Relaxed structures from a DFT study of these cases:
- a 2-atom Nb cluster on Cu(111)
- a single Nb adatom on Cu(111)
- a 3-atom Nb cluster on Cu(111)
- a 4-atom Nb cluster on Cu(111)
- a 5-atom Nb cluster on Cu(111)
- a 6-atom Nb cluster on Cu(111)

They can include metastable forms and reference structures, such as a clean host or a free molecule. Learned potentials proposed many of the starting structures, and made any amorphous part.

A slab (Cu64Nb4), relaxed in r2SCAN+rVV10 with the first 32 atoms held:
68
Lattice="10.0709 0 0 5.0354 8.7217 0 0 0 24.7" pbc="T T F"
Cu 1.259 0.727 2
Cu 3.777 0.727 2
Cu 6.294 0.727 2
Cu 8.812 0.727 2
Cu 2.518 2.907 2
Cu 5.035 2.907 2
Cu 7.553 2.907 2
Cu 10.071 2.907 2
Cu 3.777 5.088 2
Cu 6.294 5.088 2
Cu 8.812 5.088 2
Cu 11.33 5.088 2
Cu 5.035 7.268 2
Cu 7.553 7.268 2
Cu 10.071 7.268 2
Cu 12.589 7.268 2
Cu 2.518 1.454 4.056
Cu 5.035 1.454 4.056
Cu 7.553 1.454 4.056
Cu 10.071 1.454 4.056
Cu 3.777 3.634 4.056
Cu 6.294 3.634 4.056
Cu 8.812 3.634 4.056
Cu 11.33 3.634 4.056
Cu 5.035 5.814 4.056
Cu 7.553 5.814 4.056
Cu 10.071 5.814 4.056
Cu 12.589 5.814 4.056
Cu 6.294 7.995 4.056
Cu 8.812 7.995 4.056
Cu 11.33 7.995 4.056
Cu 13.848 7.995 4.056
Cu 5.039 0 6.079
Cu 10.068 0.003 6.073
Cu 3.772 2.198 6.079
Cu 6.289 2.181 6.129
Cu 8.814 2.192 6.1
Cu 11.326 2.178 6.086
Cu 5.036 4.367 6.111
Cu 7.547 4.374 6.126
Cu 10.067 4.352 6.121
Cu 12.587 4.369 6.085
Cu 8.819 6.524 6.066
Cu 11.339 6.531 6.08
Cu 13.842 6.548 6.095
Cu 6.276 6.552 6.097
Cu 7.574 8.713 6.051
Cu 12.569 8.721 6.087
Cu 1.32 0.679 8.054
Cu 8.748 0.722 8.085
Cu 3.827 0.791 8.079
Cu 2.5 2.956 8.12
Cu 3.762 5.106 8.146
Cu 11.326 5.096 8.14
Cu 7.584 7.198 8.069
Cu 10.094 7.25 8.086
Cu 12.562 7.271 8.143
Cu 6.274 0.727 8.19
Cu 5.023 2.943 8.175
Cu 7.551 2.919 8.164
Cu 10.089 2.889 8.215
Cu 6.267 5.121 8.184
Cu 8.826 5.074 8.187
Cu 4.968 7.301 8.168
Nb 10.14 1.1 10.232
Nb 8.746 8.121 10.231
Nb 2.47 1.47 10.402
Nb 6.375 7.72 10.395

A slab (Cu64Nb4), relaxed in r2SCAN+rVV10 with the first 32 atoms held:
68
Lattice="10.0709 0 0 5.0354 8.7217 0 0 0 24.7" pbc="T T F"
Cu 1.259 0.727 2
Cu 3.777 0.727 2
Cu 6.294 0.727 2
Cu 8.812 0.727 2
Cu 2.518 2.907 2
Cu 5.035 2.907 2
Cu 7.553 2.907 2
Cu 10.071 2.907 2
Cu 3.777 5.088 2
Cu 6.294 5.088 2
Cu 8.812 5.088 2
Cu 11.33 5.088 2
Cu 5.035 7.268 2
Cu 7.553 7.268 2
Cu 10.071 7.268 2
Cu 12.589 7.268 2
Cu 2.518 1.454 4.056
Cu 5.035 1.454 4.056
Cu 7.553 1.454 4.056
Cu 10.071 1.454 4.056
Cu 3.777 3.634 4.056
Cu 6.294 3.634 4.056
Cu 8.812 3.634 4.056
Cu 11.33 3.634 4.056
Cu 5.035 5.814 4.056
Cu 7.553 5.814 4.056
Cu 10.071 5.814 4.056
Cu 12.589 5.814 4.056
Cu 6.294 7.995 4.056
Cu 8.812 7.995 4.056
Cu 11.33 7.995 4.056
Cu 13.848 7.995 4.056
Cu 2.549 0 6.128
Cu 5.03 0.013 6.069
Cu 3.762 2.162 6.082
Cu 6.313 2.188 6.069
Cu 8.808 2.213 6.081
Cu 11.327 2.183 6.112
Cu 7.542 4.343 6.128
Cu 2.528 4.358 6.113
Cu 5.032 4.406 6.053
Cu 10.08 4.372 6.112
Cu 6.3 6.544 6.115
Cu 8.784 6.515 6.05
Cu 11.365 6.538 6.08
Cu 13.844 6.569 6.128
Cu 5.082 8.711 6.051
Cu 12.591 8.711 6.069
Cu 6.303 0.731 8.048
Cu 8.921 0.731 7.964
Cu 4.995 2.999 7.967
Cu 10.026 7.186 7.962
Cu 1.311 0.729 8.153
Cu 2.529 2.911 8.163
Cu 10.076 2.912 8.162
Cu 3.768 5.133 8.153
Cu 6.29 5.091 8.163
Cu 8.796 5.058 8.15
Cu 11.34 5.098 8.162
Cu 5.051 7.286 8.163
Cu 7.57 7.263 8.162
Cu 3.828 0.731 8.309
Cu 7.541 2.878 8.31
Cu 12.58 7.312 8.305
Nb 7.839 0.732 10.23
Nb 5.537 2.052 10.234
Nb 10.576 8.12 10.229
Nb 6.305 0.727 12.238

A slab (Cu64Nb4), relaxed in RPBE with the first 32 atoms held:
68
Lattice="10.3891 0 0 5.1946 8.9972 0 0 0 25.4805" pbc="T T F"
Cu 1.299 0.75 2.063
Cu 3.896 0.75 2.063
Cu 6.493 0.75 2.063
Cu 9.091 0.75 2.063
Cu 2.598 2.999 2.063
Cu 5.194 2.999 2.063
Cu 7.792 2.999 2.063
Cu 10.389 2.999 2.063
Cu 3.896 5.249 2.063
Cu 6.493 5.249 2.063
Cu 9.091 5.249 2.063
Cu 11.688 5.249 2.063
Cu 5.194 7.498 2.063
Cu 7.792 7.498 2.063
Cu 10.389 7.498 2.063
Cu 12.987 7.498 2.063
Cu 2.598 1.5 4.184
Cu 5.194 1.5 4.184
Cu 7.792 1.5 4.184
Cu 10.389 1.5 4.184
Cu 3.896 3.749 4.184
Cu 6.493 3.749 4.184
Cu 9.091 3.749 4.184
Cu 11.688 3.749 4.184
Cu 5.194 5.998 4.184
Cu 7.792 5.998 4.184
Cu 10.389 5.998 4.184
Cu 12.987 5.998 4.184
Cu 6.493 8.248 4.184
Cu 9.091 8.248 4.184
Cu 11.688 8.248 4.184
Cu 14.286 8.248 4.184
Cu 0.009 0.007 6.3
Cu 2.608 0.005 6.281
Cu 1.296 2.244 6.271
Cu 6.484 2.247 6.265
Cu 9.094 2.239 6.277
Cu 3.894 2.26 6.253
Cu 2.6 4.498 6.286
Cu 5.192 4.515 6.266
Cu 7.784 4.506 6.277
Cu 10.391 4.499 6.288
Cu 6.495 6.745 6.285
Cu 9.091 6.745 6.264
Cu 11.686 6.754 6.293
Cu 14.286 6.752 6.305
Cu 10.402 8.99 6.256
Cu 13.004 8.991 6.267
Cu 6.569 0.72 8.341
Cu 3.975 0.787 8.318
Cu 5.181 3.076 8.345
Cu 1.317 0.766 8.437
Cu 9.112 0.755 8.416
Cu 2.555 3.003 8.385
Cu 7.812 3.009 8.351
Cu 10.38 3 8.376
Cu 6.498 5.247 8.415
Cu 9.085 5.231 8.376
Cu 11.678 5.245 8.387
Cu 3.874 5.253 8.412
Cu 5.202 7.502 8.399
Cu 7.796 7.468 8.378
Cu 10.354 7.459 8.404
Cu 12.969 7.488 8.419
Nb 2.898 0.035 10.543
Nb 6.329 2.187 10.538
Nb 3.898 2.271 10.71
Nb 10.555 8.962 10.705

A slab (Cu64Nb4), relaxed in PBEsol with the first 32 atoms held:
68
Lattice="10.08 0 0 5.04 8.7295 0 0 0 24.7222" pbc="T T F"
Cu 1.26 0.728 2.002
Cu 3.78 0.728 2.002
Cu 6.3 0.728 2.002
Cu 8.82 0.728 2.002
Cu 2.52 2.91 2.002
Cu 5.04 2.91 2.002
Cu 7.56 2.91 2.002
Cu 10.08 2.91 2.002
Cu 3.78 5.093 2.002
Cu 6.3 5.093 2.002
Cu 8.82 5.093 2.002
Cu 11.34 5.093 2.002
Cu 5.04 7.275 2.002
Cu 7.56 7.275 2.002
Cu 10.08 7.275 2.002
Cu 12.6 7.275 2.002
Cu 2.52 1.455 4.06
Cu 5.04 1.455 4.06
Cu 7.56 1.455 4.06
Cu 10.08 1.455 4.06
Cu 3.78 3.637 4.06
Cu 6.3 3.637 4.06
Cu 8.82 3.637 4.06
Cu 11.34 3.637 4.06
Cu 5.04 5.819 4.06
Cu 7.56 5.819 4.06
Cu 10.08 5.819 4.06
Cu 12.6 5.819 4.06
Cu 6.3 8.002 4.06
Cu 8.82 8.002 4.06
Cu 11.34 8.002 4.06
Cu 13.861 8.002 4.06
Cu 0.004 0.003 6.121
Cu 2.523 0.001 6.096
Cu 3.775 2.197 6.066
Cu 6.296 2.183 6.075
Cu 8.827 2.17 6.095
Cu 11.335 2.178 6.09
Cu 2.523 4.366 6.107
Cu 5.037 4.385 6.085
Cu 7.554 4.377 6.096
Cu 10.082 4.365 6.111
Cu 6.296 6.542 6.106
Cu 8.819 6.543 6.083
Cu 13.859 6.549 6.129
Cu 11.341 6.552 6.114
Cu 10.094 8.718 6.068
Cu 12.62 8.72 6.084
Cu 6.371 0.708 8.079
Cu 3.852 0.762 8.057
Cu 2.477 2.911 8.142
Cu 7.593 2.927 8.099
Cu 10.074 2.911 8.141
Cu 5.036 2.978 8.085
Cu 8.817 5.079 8.143
Cu 7.56 7.241 8.133
Cu 1.268 0.743 8.186
Cu 8.836 0.734 8.186
Cu 3.762 5.092 8.18
Cu 6.304 5.088 8.184
Cu 11.334 5.09 8.151
Cu 10.044 7.236 8.158
Cu 5.045 7.278 8.166
Cu 12.582 7.268 8.185
Nb 2.799 0.034 10.231
Nb 6.202 2.152 10.227
Nb 3.798 2.24 10.387
Nb 10.276 8.691 10.382

A slab (Cu64Nb4), relaxed in RPBE with the first 32 atoms held:
68
Lattice="10.3891 0 0 5.1946 8.9972 0 0 0 25.4805" pbc="T T F"
Cu 1.299 0.75 2.063
Cu 3.896 0.75 2.063
Cu 6.493 0.75 2.063
Cu 9.091 0.75 2.063
Cu 2.598 2.999 2.063
Cu 5.194 2.999 2.063
Cu 7.792 2.999 2.063
Cu 10.389 2.999 2.063
Cu 3.896 5.249 2.063
Cu 6.493 5.249 2.063
Cu 9.091 5.249 2.063
Cu 11.688 5.249 2.063
Cu 5.194 7.498 2.063
Cu 7.792 7.498 2.063
Cu 10.389 7.498 2.063
Cu 12.987 7.498 2.063
Cu 2.598 1.5 4.184
Cu 5.194 1.5 4.184
Cu 7.792 1.5 4.184
Cu 10.389 1.5 4.184
Cu 3.896 3.749 4.184
Cu 6.493 3.749 4.184
Cu 9.091 3.749 4.184
Cu 11.688 3.749 4.184
Cu 5.194 5.998 4.184
Cu 7.792 5.998 4.184
Cu 10.389 5.998 4.184
Cu 12.987 5.998 4.184
Cu 6.493 8.248 4.184
Cu 9.091 8.248 4.184
Cu 11.688 8.248 4.184
Cu 14.286 8.248 4.184
Cu 5.185 4.539 6.238
Cu 9.06 6.72 6.238
Cu 5.234 8.985 6.238
Cu 5.185 0.01 6.255
Cu 3.878 2.225 6.27
Cu 11.681 2.249 6.295
Cu 6.506 2.252 6.255
Cu 9.078 2.276 6.27
Cu 2.601 4.493 6.295
Cu 7.775 4.474 6.314
Cu 10.392 4.504 6.295
Cu 6.493 6.748 6.298
Cu 11.717 6.745 6.27
Cu 14.272 6.775 6.314
Cu 7.821 8.995 6.314
Cu 12.982 8.984 6.255
Cu 9.188 0.746 8.22
Cu 5.148 3.086 8.219
Cu 10.337 7.414 8.219
Cu 6.493 0.75 8.295
Cu 1.343 0.746 8.392
Cu 2.602 2.996 8.404
Cu 10.384 2.996 8.404
Cu 6.479 5.246 8.405
Cu 9.065 5.212 8.392
Cu 3.876 5.288 8.392
Cu 11.688 5.254 8.404
Cu 5.199 7.511 8.405
Cu 7.8 7.487 8.405
Cu 3.945 0.748 8.595
Cu 7.765 2.957 8.594
Cu 12.963 7.541 8.595
Nb 8.023 0.756 10.545
Nb 5.723 2.072 10.545
Nb 10.927 8.419 10.545
Nb 6.492 0.75 12.59

A slab (Cu64Nb4), relaxed in PBEsol with the first 32 atoms held:
68
Lattice="10.08 0 0 5.04 8.7295 0 0 0 24.7222" pbc="T T F"
Cu 1.26 0.728 2.002
Cu 3.78 0.728 2.002
Cu 6.3 0.728 2.002
Cu 8.82 0.728 2.002
Cu 2.52 2.91 2.002
Cu 5.04 2.91 2.002
Cu 7.56 2.91 2.002
Cu 10.08 2.91 2.002
Cu 3.78 5.093 2.002
Cu 6.3 5.093 2.002
Cu 8.82 5.093 2.002
Cu 11.34 5.093 2.002
Cu 5.04 7.275 2.002
Cu 7.56 7.275 2.002
Cu 10.08 7.275 2.002
Cu 12.6 7.275 2.002
Cu 2.52 1.455 4.06
Cu 5.04 1.455 4.06
Cu 7.56 1.455 4.06
Cu 10.08 1.455 4.06
Cu 3.78 3.637 4.06
Cu 6.3 3.637 4.06
Cu 8.82 3.637 4.06
Cu 11.34 3.637 4.06
Cu 5.04 5.819 4.06
Cu 7.56 5.819 4.06
Cu 10.08 5.819 4.06
Cu 12.6 5.819 4.06
Cu 6.3 8.002 4.06
Cu 8.82 8.002 4.06
Cu 11.34 8.002 4.06
Cu 13.861 8.002 4.06
Cu 5.029 0.009 6.074
Cu 3.76 2.159 6.088
Cu 6.313 2.187 6.075
Cu 8.81 2.212 6.087
Cu 11.332 2.182 6.116
Cu 7.543 4.343 6.133
Cu 2.524 4.358 6.116
Cu 5.031 4.408 6.056
Cu 10.083 4.372 6.116
Cu 6.3 6.547 6.119
Cu 8.787 6.517 6.055
Cu 11.37 6.541 6.087
Cu 13.85 6.573 6.134
Cu 5.082 8.716 6.055
Cu 7.587 8.726 6.133
Cu 12.598 8.715 6.075
Cu 8.923 0.726 7.97
Cu 4.991 2.999 7.971
Cu 10.027 7.187 7.969
Cu 6.3 0.727 8.053
Cu 1.305 0.724 8.154
Cu 2.522 2.908 8.167
Cu 10.077 2.909 8.167
Cu 3.761 5.132 8.154
Cu 6.287 5.091 8.167
Cu 8.795 5.055 8.154
Cu 11.341 5.096 8.167
Cu 5.045 7.287 8.167
Cu 7.567 7.264 8.167
Cu 3.823 0.726 8.329
Cu 7.537 2.873 8.329
Cu 12.58 7.313 8.329
Nb 7.827 0.731 10.22
Nb 5.535 2.045 10.222
Nb 10.581 8.132 10.22
Nb 6.301 0.726 12.218

A slab (Cu64Nb5), relaxed in r2SCAN+rVV10 with the first 32 atoms held:
69
Lattice="10.0709 0 0 5.0354 8.7217 0 0 0 24.7" pbc="T T F"
Cu 1.259 0.727 2
Cu 3.777 0.727 2
Cu 6.294 0.727 2
Cu 8.812 0.727 2
Cu 2.518 2.907 2
Cu 5.035 2.907 2
Cu 7.553 2.907 2
Cu 10.071 2.907 2
Cu 3.777 5.088 2
Cu 6.294 5.088 2
Cu 8.812 5.088 2
Cu 11.33 5.088 2
Cu 5.035 7.268 2
Cu 7.553 7.268 2
Cu 10.071 7.268 2
Cu 12.589 7.268 2
Cu 2.518 1.454 4.056
Cu 5.035 1.454 4.056
Cu 7.553 1.454 4.056
Cu 10.071 1.454 4.056
Cu 3.777 3.634 4.056
Cu 6.294 3.634 4.056
Cu 8.812 3.634 4.056
Cu 11.33 3.634 4.056
Cu 5.035 5.814 4.056
Cu 7.553 5.814 4.056
Cu 10.071 5.814 4.056
Cu 12.589 5.814 4.056
Cu 6.294 7.995 4.056
Cu 8.812 7.995 4.056
Cu 11.33 7.995 4.056
Cu 13.848 7.995 4.056
Cu 0.013 0.001 6.08
Cu 2.529 0.002 6.08
Cu 5.057 0.009 6.087
Cu 7.556 0.009 6.087
Cu 1.271 2.166 6.102
Cu 3.791 2.208 6.072
Cu 8.823 2.208 6.072
Cu 2.53 4.372 6.1
Cu 5.053 4.372 6.126
Cu 7.562 4.372 6.126
Cu 10.083 4.372 6.101
Cu 3.785 6.538 6.08
Cu 6.306 6.539 6.07
Cu 8.827 6.538 6.08
Cu 11.341 6.538 6.067
Cu 6.307 2.174 6.156
Cu 3.826 0.794 8.055
Cu 8.791 0.796 8.054
Cu 2.51 2.945 8.132
Cu 10.109 2.944 8.136
Cu 11.344 5.109 8.137
Cu 5.041 7.212 8.09
Cu 7.574 7.211 8.089
Cu 10.108 7.261 8.101
Cu 12.578 7.259 8.099
Cu 1.272 0.668 8.183
Cu 5.04 2.931 8.19
Cu 7.58 2.931 8.19
Cu 3.775 5.091 8.189
Cu 6.308 5.088 8.197
Cu 8.842 5.092 8.191
Cu 6.309 0.709 8.267
Nb 8.727 8.167 10.212
Nb 13.948 8.167 10.209
Nb 2.569 1.485 10.402
Nb 10.038 1.481 10.405
Nb 6.306 7.705 10.492

A slab (Cu64Nb5), relaxed in r2SCAN+rVV10 with the first 32 atoms held:
69
Lattice="10.0709 0 0 5.0354 8.7217 0 0 0 24.7" pbc="T T F"
Cu 1.259 0.727 2
Cu 3.777 0.727 2
Cu 6.294 0.727 2
Cu 8.812 0.727 2
Cu 2.518 2.907 2
Cu 5.035 2.907 2
Cu 7.553 2.907 2
Cu 10.071 2.907 2
Cu 3.777 5.088 2
Cu 6.294 5.088 2
Cu 8.812 5.088 2
Cu 11.33 5.088 2
Cu 5.035 7.268 2
Cu 7.553 7.268 2
Cu 10.071 7.268 2
Cu 12.589 7.268 2
Cu 2.518 1.454 4.056
Cu 5.035 1.454 4.056
Cu 7.553 1.454 4.056
Cu 10.071 1.454 4.056
Cu 3.777 3.634 4.056
Cu 6.294 3.634 4.056
Cu 8.812 3.634 4.056
Cu 11.33 3.634 4.056
Cu 5.035 5.814 4.056
Cu 7.553 5.814 4.056
Cu 10.071 5.814 4.056
Cu 12.589 5.814 4.056
Cu 6.294 7.995 4.056
Cu 8.812 7.995 4.056
Cu 11.33 7.995 4.056
Cu 13.848 7.995 4.056
Cu 2.527 0.008 6.112
Cu 5.045 0.011 6.1
Cu 7.583 0.016 6.094
Cu 10.084 0.028 6.087
Cu 1.277 2.19 6.132
Cu 3.778 2.184 6.092
Cu 6.31 2.191 6.076
Cu 8.844 2.176 6.087
Cu 2.523 4.359 6.092
Cu 5.045 4.365 6.072
Cu 7.563 4.382 6.078
Cu 10.084 4.363 6.112
Cu 3.795 6.548 6.076
Cu 6.318 6.538 6.078
Cu 11.345 6.542 6.1
Cu 8.838 6.555 6.073
Cu 6.309 0.713 8.115
Cu 5.008 2.885 8.103
Cu 7.632 2.921 8.053
Cu 3.745 5.073 8.103
Cu 8.847 5.138 8.129
Cu 5.089 7.328 8.053
Cu 7.615 7.271 8.129
Cu 10.102 7.284 8.139
Cu 12.585 7.285 8.115
Cu 1.287 0.734 8.184
Cu 3.792 0.725 8.179
Cu 8.812 0.725 8.245
Cu 2.529 2.913 8.191
Cu 10.092 2.926 8.184
Cu 6.268 5.071 8.168
Cu 11.338 5.1 8.179
Nb 6.434 2.357 10.227
Nb 4.001 6.574 10.226
Nb 7.625 4.351 10.401
Nb 6.323 6.604 10.402
Nb 4.813 4.231 10.483

A slab (Cu64Nb5), relaxed in r2SCAN+rVV10 with the first 32 atoms held:
69
Lattice="10.0709 0 0 5.0354 8.7217 0 0 0 24.7" pbc="T T F"
Cu 1.259 0.727 2
Cu 3.777 0.727 2
Cu 6.294 0.727 2
Cu 8.812 0.727 2
Cu 2.518 2.907 2
Cu 5.035 2.907 2
Cu 7.553 2.907 2
Cu 10.071 2.907 2
Cu 3.777 5.088 2
Cu 6.294 5.088 2
Cu 8.812 5.088 2
Cu 11.33 5.088 2
Cu 5.035 7.268 2
Cu 7.553 7.268 2
Cu 10.071 7.268 2
Cu 12.589 7.268 2
Cu 2.518 1.454 4.056
Cu 5.035 1.454 4.056
Cu 7.553 1.454 4.056
Cu 10.071 1.454 4.056
Cu 3.777 3.634 4.056
Cu 6.294 3.634 4.056
Cu 8.812 3.634 4.056
Cu 11.33 3.634 4.056
Cu 5.035 5.814 4.056
Cu 7.553 5.814 4.056
Cu 10.071 5.814 4.056
Cu 12.589 5.814 4.056
Cu 6.294 7.995 4.056
Cu 8.812 7.995 4.056
Cu 11.33 7.995 4.056
Cu 13.848 7.995 4.056
Cu 0.009 0.006 6.123
Cu 2.519 0.009 6.062
Cu 7.561 0.004 6.109
Cu 1.276 2.19 6.114
Cu 3.801 2.214 6.055
Cu 6.311 2.184 6.104
Cu 8.822 2.185 6.123
Cu 2.559 4.364 6.055
Cu 5.061 4.375 6.105
Cu 7.563 4.361 6.087
Cu 10.08 4.357 6.063
Cu 6.3 6.549 6.087
Cu 8.824 6.548 6.097
Cu 3.789 6.553 6.104
Cu 11.337 6.557 6.082
Cu 10.089 8.72 6.082
Cu 3.768 0.813 8.002
Cu 11.401 5.037 8.003
Cu 2.541 2.92 8.143
Cu 8.837 5.031 8.107
Cu 7.517 7.318 8.107
Cu 1.264 0.744 8.169
Cu 8.789 0.713 8.174
Cu 6.268 0.753 8.173
Cu 5.056 2.936 8.151
Cu 7.558 2.909 8.177
Cu 10.088 2.902 8.169
Cu 3.812 5.091 8.151
Cu 6.327 5.106 8.157
Cu 12.599 7.231 8.171
Cu 5.04 7.271 8.177
Cu 10.052 7.256 8.167
Nb 10.509 5.745 10.305
Nb 7.923 6.029 10.338
Nb 8.974 8.41 10.304
Nb 11.497 8.088 10.412
Nb 9.624 7.01 12.271

A slab (Cu64Nb5), relaxed in RPBE with the first 32 atoms held:
69
Lattice="10.3891 0 0 5.1946 8.9972 0 0 0 25.4805" pbc="T T F"
Cu 1.299 0.75 2.063
Cu 3.896 0.75 2.063
Cu 6.493 0.75 2.063
Cu 9.091 0.75 2.063
Cu 2.598 2.999 2.063
Cu 5.194 2.999 2.063
Cu 7.792 2.999 2.063
Cu 10.389 2.999 2.063
Cu 3.896 5.249 2.063
Cu 6.493 5.249 2.063
Cu 9.091 5.249 2.063
Cu 11.688 5.249 2.063
Cu 5.194 7.498 2.063
Cu 7.792 7.498 2.063
Cu 10.389 7.498 2.063
Cu 12.987 7.498 2.063
Cu 2.598 1.5 4.184
Cu 5.194 1.5 4.184
Cu 7.792 1.5 4.184
Cu 10.389 1.5 4.184
Cu 3.896 3.749 4.184
Cu 6.493 3.749 4.184
Cu 9.091 3.749 4.184
Cu 11.688 3.749 4.184
Cu 5.194 5.998 4.184
Cu 7.792 5.998 4.184
Cu 10.389 5.998 4.184
Cu 12.987 5.998 4.184
Cu 6.493 8.248 4.184
Cu 9.091 8.248 4.184
Cu 11.688 8.248 4.184
Cu 14.286 8.248 4.184
Cu 5.196 0.004 6.276
Cu 7.778 0.004 6.275
Cu 1.293 2.224 6.292
Cu 6.487 2.234 6.341
Cu 3.89 2.263 6.263
Cu 9.084 2.264 6.262
Cu 5.192 4.502 6.307
Cu 7.782 4.502 6.307
Cu 10.384 4.497 6.285
Cu 12.98 4.497 6.284
Cu 6.488 6.741 6.258
Cu 9.089 6.739 6.266
Cu 11.682 6.743 6.26
Cu 14.275 6.739 6.265
Cu 7.787 8.989 6.271
Cu 15.577 8.989 6.271
Cu 3.929 0.814 8.322
Cu 9.046 0.814 8.32
Cu 5.182 7.422 8.349
Cu 1.293 0.675 8.432
Cu 2.569 3.023 8.394
Cu 5.178 3.015 8.432
Cu 7.8 3.016 8.432
Cu 10.408 3.023 8.396
Cu 3.871 5.242 8.423
Cu 6.489 5.233 8.439
Cu 9.107 5.242 8.424
Cu 11.683 5.264 8.372
Cu 7.793 7.422 8.35
Cu 10.402 7.491 8.362
Cu 12.962 7.491 8.36
Cu 6.489 0.724 8.517
Nb 8.937 8.422 10.507
Nb 14.424 8.421 10.503
Nb 2.597 1.474 10.696
Nb 10.376 1.47 10.698
Nb 6.488 7.96 10.78

A slab (Cu64Nb5), relaxed in PBEsol with the first 32 atoms held:
69
Lattice="10.08 0 0 5.04 8.7295 0 0 0 24.7222" pbc="T T F"
Cu 1.26 0.728 2.002
Cu 3.78 0.728 2.002
Cu 6.3 0.728 2.002
Cu 8.82 0.728 2.002
Cu 2.52 2.91 2.002
Cu 5.04 2.91 2.002
Cu 7.56 2.91 2.002
Cu 10.08 2.91 2.002
Cu 3.78 5.093 2.002
Cu 6.3 5.093 2.002
Cu 8.82 5.093 2.002
Cu 11.34 5.093 2.002
Cu 5.04 7.275 2.002
Cu 7.56 7.275 2.002
Cu 10.08 7.275 2.002
Cu 12.6 7.275 2.002
Cu 2.52 1.455 4.06
Cu 5.04 1.455 4.06
Cu 7.56 1.455 4.06
Cu 10.08 1.455 4.06
Cu 3.78 3.637 4.06
Cu 6.3 3.637 4.06
Cu 8.82 3.637 4.06
Cu 11.34 3.637 4.06
Cu 5.04 5.819 4.06
Cu 7.56 5.819 4.06
Cu 10.08 5.819 4.06
Cu 12.6 5.819 4.06
Cu 6.3 8.002 4.06
Cu 8.82 8.002 4.06
Cu 11.34 8.002 4.06
Cu 13.861 8.002 4.06
Cu 5.05 0.002 6.093
Cu 7.548 0.002 6.092
Cu 1.259 2.164 6.107
Cu 3.781 2.203 6.079
Cu 8.817 2.203 6.079
Cu 5.043 4.369 6.131
Cu 7.554 4.369 6.131
Cu 10.078 4.369 6.105
Cu 12.599 4.369 6.105
Cu 3.774 6.537 6.082
Cu 6.299 6.539 6.075
Cu 8.823 6.537 6.082
Cu 11.338 6.538 6.074
Cu 5.038 8.724 6.083
Cu 7.56 8.725 6.083
Cu 6.299 2.169 6.161
Cu 3.817 0.786 8.062
Cu 8.781 0.786 8.061
Cu 2.498 2.943 8.142
Cu 10.102 2.942 8.144
Cu 11.339 5.106 8.14
Cu 5.027 7.212 8.091
Cu 7.569 7.211 8.091
Cu 10.102 7.259 8.11
Cu 12.575 7.258 8.108
Cu 1.259 0.664 8.176
Cu 5.029 2.925 8.196
Cu 7.57 2.925 8.197
Cu 3.764 5.09 8.193
Cu 6.299 5.085 8.204
Cu 8.834 5.09 8.193
Cu 6.299 0.703 8.279
Nb 8.719 8.16 10.203
Nb 13.951 8.159 10.2
Nb 2.548 1.464 10.379
Nb 10.045 1.46 10.38
Nb 6.298 7.713 10.458

A slab (Cu64Nb5), relaxed in RPBE with the first 32 atoms held:
69
Lattice="10.3891 0 0 5.1946 8.9972 0 0 0 25.4805" pbc="T T F"
Cu 1.299 0.75 2.063
Cu 3.896 0.75 2.063
Cu 6.493 0.75 2.063
Cu 9.091 0.75 2.063
Cu 2.598 2.999 2.063
Cu 5.194 2.999 2.063
Cu 7.792 2.999 2.063
Cu 10.389 2.999 2.063
Cu 3.896 5.249 2.063
Cu 6.493 5.249 2.063
Cu 9.091 5.249 2.063
Cu 11.688 5.249 2.063
Cu 5.194 7.498 2.063
Cu 7.792 7.498 2.063
Cu 10.389 7.498 2.063
Cu 12.987 7.498 2.063
Cu 2.598 1.5 4.184
Cu 5.194 1.5 4.184
Cu 7.792 1.5 4.184
Cu 10.389 1.5 4.184
Cu 3.896 3.749 4.184
Cu 6.493 3.749 4.184
Cu 9.091 3.749 4.184
Cu 11.688 3.749 4.184
Cu 5.194 5.998 4.184
Cu 7.792 5.998 4.184
Cu 10.389 5.998 4.184
Cu 12.987 5.998 4.184
Cu 6.493 8.248 4.184
Cu 9.091 8.248 4.184
Cu 11.688 8.248 4.184
Cu 14.286 8.248 4.184
Cu 3.908 2.274 6.24
Cu 2.625 4.497 6.24
Cu 2.587 -0.001 6.252
Cu 6.497 2.242 6.29
Cu 9.087 2.245 6.306
Cu 1.301 2.251 6.295
Cu 5.213 4.51 6.289
Cu 7.793 4.497 6.277
Cu 10.383 4.49 6.252
Cu 9.093 6.75 6.292
Cu 6.492 6.75 6.277
Cu 11.681 6.758 6.271
Cu 14.281 6.756 6.29
Cu 10.395 8.987 6.272
Cu 12.977 8.992 6.298
Cu 15.579 8.996 6.306
Cu 3.873 0.825 8.254
Cu 11.742 5.191 8.254
Cu 9.052 0.728 8.419
Cu 1.289 0.76 8.409
Cu 6.45 0.766 8.441
Cu 2.607 3.005 8.377
Cu 5.202 3.021 8.386
Cu 7.782 2.991 8.413
Cu 10.393 2.986 8.409
Cu 3.919 5.243 8.386
Cu 9.104 5.185 8.378
Cu 6.521 5.265 8.42
Cu 5.182 7.494 8.413
Cu 7.743 7.541 8.378
Cu 10.364 7.483 8.429
Cu 12.979 7.453 8.44
Nb 10.823 5.977 10.617
Nb 9.29 8.634 10.617
Nb 8.249 6.262 10.67
Nb 11.819 8.323 10.74
Nb 9.972 7.257 12.63
